Relaxed structures: amorphous B50Si50 oxynitride with 28% N

A learned potential made each cell by melting and quenching, and DFT then relaxed it at 0 K.

A cell of the glass, with its volume free (B19N17O43Si20), relaxed in r2SCAN+rVV10:
99
Lattice="10.878 0 0 0 10.878 0 0 0 10.878" pbc="T T T"
N 4.387 7.477 0.033
O 10.846 2.836 0.217
Si 7.736 6.676 0.162
Si 2.678 7.399 0.172
B 8.061 0.843 0.258
O 7.398 2.032 0.428
B 7.318 9.351 0.432
O 6.295 6.034 0.546
Si 5.882 2.564 0.685
B 4.973 6.295 0.687
O 7.99 8.183 0.778
O 8.832 5.76 0.893
O 0.899 9.841 0.987
O 4.738 1.463 1.065
N 2.187 4.14 1.13
N 7.693 10.611 1.085
O 4.153 5.515 1.424
Si 0.642 3.491 1.548
O 3.366 10.135 1.499
O 2.289 7.702 1.717
B 9.247 4.879 1.83
O 10.602 4.733 2.03
B 3.164 4.756 2.03
Si 2.055 9.289 2.003
O 5.968 3.464 2.071
Si 4.263 0.403 2.216
O 8.418 4.087 2.549
Si 7.173 0.1 2.645
O 0.596 2.266 2.592
O 5.613 10.585 2.814
O 7.459 1.616 3.122
Si 7.195 3.251 3.148
N 3.204 4.578 3.469
N 3.378 0.923 3.6
O 7.983 9.927 3.615
B 8.032 8.632 3.683
N 1.852 9.371 3.683
N 8.081 7.365 3.945
Si 0.286 2.243 4.175
Si 2.101 0.01 4.407
O 3.756 7.894 4.357
O 9.605 2.368 4.488
B 2.488 3.841 4.539
B 2.429 8.268 4.499
B 4.142 4.743 4.613
O 0.737 0.791 4.706
O 1.232 3.417 4.782
B 4.015 0.729 4.918
N 7.168 3.604 4.876
N 5.231 5.608 5.051
O 5.244 1.098 5.274
O 3.503 3.864 5.513
Si 4.65 7.174 5.532
N 1.641 7.687 5.524
Si 8.405 2.539 5.552
Si 8.514 7.263 5.571
O 3.11 0.015 5.721
O 10.145 7.057 5.67
B 0.237 7.995 5.821
Si 6.564 4.876 5.932
O 7.648 1.197 6.035
O 5.841 8.13 5.994
N 7.774 6.014 6.443
N 8.124 8.794 6.407
O 10.8 9.216 6.358
B 6.715 9.057 6.516
Si 6.163 0.859 6.592
B 2.262 7.107 6.684
O 9.193 3.132 6.821
O 3.611 6.938 6.785
O 6.188 10.199 7.062
Si 9.449 9.465 7.257
N 6.372 4.488 7.698
O 1.397 6.795 7.694
O 9.538 0.112 7.765
O 5.555 1.818 7.755
B 8.735 3.316 8.086
Si 7.743 5.555 8.116
Si 6.246 3.021 8.604
O 8.945 4.55 8.631
O 9.559 8.58 8.623
O 7.809 2.494 8.686
O 10.874 2.091 8.865
B 9.333 7.349 9.139
Si 10.205 0.628 9.154
N 7.966 6.784 9.322
Si 1.123 6.958 9.261
O 10.43 6.642 9.535
O 1.516 3.793 9.615
O 0.505 10.504 9.616
B 0.503 2.909 9.839
N 1.7 8.405 10.031
O 5.554 3.223 10.092
O 9.06 0.679 10.255
N 2.133 5.993 10.277
N 6.228 9.296 10.405
B 1.01 9.602 10.493
B 2.016 4.625 10.613
B 5.247 8.49 10.568

A cell of the glass, with its volume free (B21N17O44Si19), relaxed in r2SCAN+rVV10:
101
Lattice="10.8664 0 0 0 10.8664 0 0 0 10.8664" pbc="T T T"
O 10.646 3.942 0.002
O 5.869 7.976 0.141
B 2.039 10.185 0.538
O 6.51 3.984 0.605
Si 7.92 6.6 0.704
O 8.523 8.109 0.817
Si 9.945 8.826 0.763
O 3.052 9.294 0.797
Si 6.508 0.865 0.86
O 0.333 7.845 1.081
O 9 5.569 1.24
Si 10.253 4.582 1.435
B 5.616 7.496 1.386
N 7.723 1.955 1.57
B 7.084 3.298 1.647
O 1.29 10.701 1.56
N 6.588 6.519 1.797
B 10.862 0.081 1.932
O 9.868 10.008 1.862
O 0.631 5.431 2.005
B 3.723 9.036 1.963
O 5.614 0.409 2.12
O 4.589 7.975 2.128
O 10.486 1.271 2.419
O 9.711 3.551 2.527
Si 0.593 6.988 2.459
Si 9.094 2.069 2.695
O 7.042 3.935 2.856
O 3.637 9.915 3.006
Si 6.49 5.455 3.126
O 2.068 7.316 3.056
O 4.899 5.296 3.44
Si 4.827 0.047 3.466
N 10.282 7.379 3.546
B 9.188 7.969 3.813
O 4.194 1.391 4.18
O 8.711 1.828 4.273
B 2.412 7.616 4.35
N 7.957 8.36 4.252
O 2.366 4.522 4.386
O 5.904 10.162 4.411
N 7.39 5.893 4.525
Si 3.781 5.375 4.584
O 3.441 6.924 4.938
O 1.756 8.592 5.023
B 7.365 7.212 5.062
B 3.286 1.078 5.181
Si 6.969 9.337 5.246
O 8.861 4.148 5.484
B 7.642 4.78 5.451
O 3.289 10.62 5.491
Si 9.094 2.531 5.701
N 2.373 1.977 5.839
Si 2.568 3.675 5.8
N 4.153 4.39 5.96
O 10.567 2.065 6.181
N 6.749 7.807 6.215
Si 2.251 9.595 6.173
O 6.63 4.397 6.282
B 5.373 3.812 6.355
O 0.988 10.558 6.556
N 7.411 10.063 6.719
Si 1.019 1.322 6.764
O 8.098 2.119 6.892
O 5.405 2.547 6.89
O 1.535 4.127 6.973
N 1.141 6.621 7.17
O 5.055 10.202 7.166
B 7.174 8.697 7.295
B 6.314 10.71 7.404
B 0.975 5.219 7.542
N 3.086 8.805 7.488
Si 6.768 2.269 7.767
B 4.267 9.48 8.019
O 9.234 7.329 8.245
Si 2.303 7.439 8.2
O 6.485 0.785 8.354
O 1.17 1.475 8.374
Si 10.779 6.89 8.435
N 0.081 5.182 8.72
N 7.161 8.438 8.733
O 3.262 6.28 8.949
O 6.791 3.31 8.992
B 8.068 7.348 9.015
N 0.982 8.071 9.165
O 4.691 9.406 9.314
B 1.789 0.945 9.498
B 3.188 5.016 9.516
B 0.676 9.364 9.686
N 4.178 3.924 9.851
N 2.001 4.249 9.916
B 0.573 4.43 9.851
O 7.836 6.382 9.954
Si 6.168 9.155 9.97
N 1.635 10.467 9.995
B 2.911 3.142 10.054
O 2.674 1.804 10.164
Si 5.717 3.3 10.222
O 10.248 9.504 10.186
O 5.551 1.779 10.782
O 6.828 10.393 10.836

A cell of the glass, with its volume free (B19N17O43Si20), relaxed in r2SCAN+rVV10:
99
Lattice="11.1218 0 0 0 11.1218 0 0 0 11.1218" pbc="T T T"
Si 1.663 5.531 0.042
O 6.738 4.888 0.233
B 8.065 5.307 0.337
O 4.773 3.206 0.479
Si 6.373 3.339 0.535
O 2.361 4.156 0.534
B 2.208 8.105 0.472
O 1.487 0.648 0.637
O 0.614 6.004 1.181
Si 3.515 3.514 1.452
N 8.697 5.143 1.612
N 1.734 8.114 1.851
O 6.857 2.875 2.002
Si 2.137 0.798 2.097
O 3.117 2.085 2.134
B 0.896 6.949 2.147
O 9.241 2.468 2.184
B 7.91 2.068 2.329
O 2.66 10.377 2.39
O 3.782 4.712 2.531
Si 9.511 4.007 2.624
B 1.783 9.329 2.662
B 7.822 5.292 2.774
O 7.586 0.881 2.89
O 6.781 6.15 2.895
O 1.007 1.064 3.241
O 9.738 11.076 3.167
O 10.948 4.388 3.266
N 0.317 6.791 3.446
B 8.45 0.104 3.591
N 0.798 9.517 3.736
N 8.35 4.426 3.819
Si 0.051 11.056 3.871
B 10.926 5.573 4.01
Si 4.064 4.984 4.095
Si 6.42 6.804 4.344
O 6.808 8.371 4.318
Si 11.07 8.179 4.367
O 9.468 8.479 4.364
O 5.062 3.781 4.471
N 4.751 6.49 4.587
O 7.994 10.624 4.721
O 2.672 4.86 4.967
Si 8.096 9.048 5.025
N 10.244 5.664 5.318
Si 8.621 5.024 5.367
O 10.894 0.293 5.46
O 7.425 6.159 5.494
O 5.321 1.791 5.558
B 5.415 3.143 5.608
O 4.849 10.704 5.841
B 4.363 6.939 5.913
O 0.299 7.757 5.914
B 0.677 0.634 6.339
B 2.677 5.147 6.315
B 10.548 6.727 6.251
B 4.845 0.865 6.411
N 4.769 8.173 6.469
O 8.46 3.933 6.556
O 8.086 8.799 6.61
B 4.816 9.621 6.626
O 5.834 3.857 6.694
N 3.662 6.057 6.853
N 1.602 0.951 7.133
O 1.749 4.57 7.147
O 9.81 6.853 7.392
Si 7.199 3.711 7.558
N 4.364 1.154 7.754
Si 8.837 8.084 7.853
B 4.753 8.263 7.916
O 7.208 2.211 8.148
N 4.827 9.656 8.092
Si 2.715 1.349 8.284
B 3.965 6.06 8.279
O 7.245 4.909 8.637
O 9.621 9.257 8.602
Si 2.087 4.311 8.724
O 7.711 7.258 8.687
N 4.671 7.19 8.869
O 2.256 2.748 8.979
O 3.529 5.03 9.048
Si 4.612 11.065 8.993
B 7.863 5.989 9.201
O 8.9 0.675 9.339
Si 7.41 1.314 9.487
N 2.948 0.195 9.554
O 1.043 5.07 9.722
N 6.186 0.077 9.82
Si 9.567 10.351 9.834
B 5.182 7.763 10.026
O 0.073 10.597 10.054
O 8.619 5.859 10.348
Si 1.643 10.719 10.518
Si 6.879 9.791 10.606
O 7.246 2.398 10.68
N 5.739 8.597 10.84
O 2.215 9.229 10.85
O 2.559 6.9 10.995
N 8.457 9.755 10.958

A cell of the glass, with its volume free (B19N17O43Si20), relaxed in r2SCAN+rVV10:
99
Lattice="10.7088 0 0 0 10.7088 0 0 0 10.7088" pbc="T T T"
B 2.465 8.5 0.102
O 3.661 3.357 0.296
Si 9.76 1.119 0.531
O 10.618 7.984 0.477
B 2.99 0.11 0.586
N 9.434 5.275 0.606
N 2.036 9.676 0.668
B 10.186 4.064 1.03
Si 7.734 5.282 0.986
N 9.61 2.733 1.174
O 3.045 1.118 1.51
O 0.758 4.257 1.465
Si 0.487 9.2 1.485
N 10.132 10.55 1.607
Si 3.666 2.617 1.735
N 7.271 3.826 1.85
O 7.365 6.524 1.996
O 5.163 2.742 2.344
Si 8.397 2.629 2.395
B 5.927 3.891 2.411
O 8.197 1.032 2.549
O 2.752 3.402 2.818
B 9.16 10.67 2.783
O 5.448 5.079 2.911
N 0.76 8.314 2.934
Si 1.217 3.822 2.953
Si 6.302 6.473 3.242
O 5.283 7.727 3.259
O 3.048 9.015 3.345
B 2.046 8.107 3.611
O 0.404 2.621 3.706
O 0.766 5.114 3.844
O 8.822 3.132 3.932
N 9.198 9.896 3.904
O 5.306 10.298 3.916
Si 4.505 8.899 4.046
Si 10.24 8.653 4.154
B 10.054 3.059 4.496
O 2.419 7.049 4.472
O 9.389 7.292 4.537
N 7.045 6.464 4.803
B 5.444 0.266 5.094
B 8.401 6.68 5.225
O 0.718 8.996 5.28
O 4.639 5.863 5.379
O 4.505 1.206 5.477
Si 0.729 5.05 5.469
Si 3.112 6.197 5.686
O 4.251 8.779 5.683
O 2.235 0.615 5.847
N 10.369 3.703 5.79
O 2.29 4.806 5.881
O 6.432 4.131 5.994
Si 6.098 5.716 6.049
O 6.435 10.597 5.967
B 3.486 0.911 6.35
O 0.36 6.402 6.325
Si 1.264 10.089 6.303
O 8.583 6.095 6.493
O 7.353 2.157 6.635
B 7.086 3.44 6.943
N 10.513 10.628 6.936
O 3.157 6.946 7.139
Si 6.984 0.726 7.227
B 10.314 3.478 7.201
Si 3.553 8.505 7.152
B 9.343 9.845 7.228
O 9.051 8.561 7.335
O 2.149 9.283 7.387
Si 9.89 6.188 7.456
B 9.84 0.971 7.56
O 3.744 0.842 7.707
O 6.054 6.073 7.676
N 8.538 0.242 7.837
N 10.309 2.25 7.953
N 10.456 4.657 8.044
O 7.441 3.938 8.177
O 4.512 9.078 8.314
N 6.221 0.408 8.735
B 8.733 8.185 8.751
Si 4.579 10.647 8.796
Si 6.388 4.982 8.872
N 9.514 6.963 8.94
B 0.261 2.23 9.223
B 0.552 4.544 9.168
O 5.138 4.014 9.259
Si 7.715 10.495 9.445
O 3.088 5.079 9.5
O 0.933 3.35 9.676
N 8.01 8.903 9.655
B 3.974 4.139 9.948
O 0.911 5.764 9.902
O 0.196 1.144 10.046
B 2.358 6.1 9.97
O 3.901 0.102 10.257
O 6.939 5.549 10.281
N 2.76 7.324 10.413
O 8.322 0.854 10.487
Si 10.185 6.618 10.472

A cell of the glass, with its volume free (B20N16O44Si19), relaxed in r2SCAN+rVV10:
99
Lattice="10.7006 0 0 0 10.7006 0 0 0 10.7006" pbc="T T T"
O 9.839 2.183 0
N 2.11 2.763 0.045
O 5.469 0.851 0.206
Si 0.682 1.735 0.172
N 6.333 6.716 0.251
O 3.128 7.178 0.292
O 9.379 4.787 0.57
N 9.842 7.69 0.742
N 3.399 9.883 0.722
N 7.681 9.754 1.01
Si 4.575 0.262 1.436
Si 2.876 8.379 1.355
O 1.315 8.528 1.628
Si 8.504 8.469 1.58
B 6.445 6.712 1.658
B 10.686 8.341 1.739
Si 2.459 2.486 1.757
N 0.883 1.628 1.911
O 3.73 1.555 1.999
B 7.156 10.515 2.019
N 7.58 7.234 2.383
O 5.389 6.282 2.468
N 5.702 10.411 2.536
O 3.667 8.159 2.708
N 9.794 8.879 2.731
O 7.91 0.744 2.823
B 0.152 2.218 2.851
O 2.374 3.494 3.031
O 7.657 3.902 3.632
Si 4.653 7.222 3.572
B 7.746 7.096 3.803
N 10.535 3.047 3.867
O 1.665 7.366 4.104
B 9.61 8.637 4.11
B 7.763 0.783 4.175
B 6.776 4.806 4.242
Si 5.591 10.001 4.182
Si 1.49 3.605 4.426
O 5.479 8.375 4.408
Si 8.864 3.246 4.515
O 7.114 6.092 4.502
B 2.326 6.234 4.519
N 3.774 6.124 4.583
O 8.517 7.937 4.566
O 5.576 4.369 4.749
O 2.244 9.974 4.686
O 1.492 5.164 4.753
O 6.974 10.58 4.85
O 4.405 0.114 4.931
O 8.446 1.74 4.898
Si 1.377 8.655 5.051
O 10.518 9.015 5.075
B 4.475 5.024 5.256
B 3.158 10.671 5.441
O 2.082 2.631 5.568
O 8.986 4.352 5.668
O 3.934 4.546 6.426
B 9.845 5.052 6.453
O 1.874 8.07 6.456
N 2.857 0.458 6.804
O 0.267 4.325 6.843
O 9.563 6.332 6.765
Si 2.284 2.045 7.118
O 4.359 9.197 7.366
O 8.018 2.514 7.479
B 4.28 3.925 7.588
O 8.158 0.019 7.746
B 7.538 1.228 7.789
B 3.336 10.118 7.796
O 0.81 2.231 7.875
B 0.127 3.427 7.868
O 8.078 8.334 7.879
Si 9.339 7.339 8.02
Si 1.55 8.051 8.018
O 5.581 4.097 8.073
N 3.231 3.084 8.245
B 5.261 8.679 8.242
B 7.533 9.554 8.186
O 10.668 8.207 8.272
N 6.26 1.499 8.44
Si 6.786 3.102 8.487
O 2.138 6.641 8.565
O 5.281 7.342 8.656
N 2.341 9.35 8.677
N 6.221 9.602 8.834
O 10.042 3.859 8.878
O 3.849 0.328 9.082
O 9.16 6.353 9.285
Si 5.516 0.369 9.376
B 2.856 3.471 9.633
O 7.578 3.552 9.83
B 5.837 7.019 9.824
O 3.247 4.749 10.001
Si 2.568 10.306 9.995
Si 2.353 6.102 10.07
O 1.134 0.34 10.231
Si 9.158 3.593 10.198
O 0.876 5.824 10.646
Si 9.988 6.215 10.684

A cell of the glass, with its volume free (B19N17O43Si20), relaxed in r2SCAN+rVV10:
99
Lattice="10.8439 0 0 0 10.8439 0 0 0 10.8439" pbc="T T T"
N 8.084 8.816 0.005
N 4.663 3.412 0.08
B 10.628 3.512 0.158
Si 9.786 9.304 0.369
N 10.586 4.751 0.455
O 3.784 5.87 0.59
N 9.877 7.503 0.578
Si 0.254 6.318 0.677
B 8.446 7.568 0.724
B 7.245 9.626 0.725
B 4.321 4.659 0.82
Si 2.59 6.921 0.925
Si 2.865 9.94 1.08
B 5.134 3.081 1.43
O 3.205 8.363 1.365
O 4.039 0.042 1.587
O 7.579 6.859 1.553
N 6.592 10.301 1.57
N 9.714 10.13 1.772
O 1.575 10.526 1.795
O 1.391 6.399 1.932
O 5.662 2.005 2.027
O 4.814 4.283 2.08
Si 5.467 0.404 2.233
Si 0.197 10.466 2.629
Si 7.515 6.83 3.184
O 0.069 1.05 3.45
O 7.02 5.382 3.727
O 9.018 7.256 3.74
O 3.254 2.014 3.84
O 0.611 9.395 3.817
N 5.469 0.252 4.028
N 7.04 8.416 3.954
B 8.474 8.454 4.219
O 10.527 3.378 4.506
O 5.641 3.086 4.564
Si 4.723 1.742 4.652
Si 10.418 1.801 4.737
Si 6.043 9.596 4.726
B 10.683 8.951 4.819
Si 6.74 4.252 4.896
N 9.282 9.386 4.926
B 0.544 4.3 5.051
Si 2.479 2.456 5.212
O 1.88 3.952 5.15
O 8.04 3.404 5.336
O 0.045 5.442 5.52
O 2.901 7.354 5.528
O 4.938 8.735 5.519
N 9.093 1.272 5.645
B 3.625 8.553 5.598
B 1.862 8.28 5.66
O 2.603 9.491 5.721
O 1.006 1.602 5.842
N 0.468 8.088 5.769
Si 8.705 10.521 6.017
O 7.009 10.072 6.097
N 3.784 1.925 6.154
O 6.347 5.17 6.168
B 8.131 2.343 6.254
Si 10.684 6.687 6.506
O 9.109 6.969 6.766
O 4.219 5.28 7.113
B 5.552 5.125 7.26
N 7.467 2.142 7.43
B 4.077 1.648 7.532
Si 0.938 1.643 7.568
O 8.821 10.021 7.586
O 4.712 0.46 7.772
O 1.591 3.086 7.829
B 8.191 6.843 7.751
Si 7.309 9.425 7.768
O 0.591 6.373 7.906
O 7.215 7.831 7.861
B 3.428 5.682 8.149
O 1.749 0.427 8.199
O 10.332 1.593 8.221
O 3.166 6.994 8.352
O 1.326 8.766 8.421
B 2.733 3.475 8.495
O 6.046 4.957 8.526
N 3.811 2.562 8.635
O 8.259 5.801 8.628
B 5.625 0.459 8.783
Si 1.616 7.234 8.832
O 6.396 10.15 8.835
O 2.771 4.764 8.926
B 7.356 4.821 8.94
Si 7.393 2.192 9.081
Si 1.37 10.103 9.292
N 5.847 1.604 9.627
O 7.725 3.717 9.644
B 4.758 2.58 9.745
Si 9.999 1.07 9.763
O 8.425 1.205 9.921
N 10.657 10.345 10.005
O 2.62 10.089 10.319
N 1.482 6.966 10.462
O 10.722 2.235 10.717
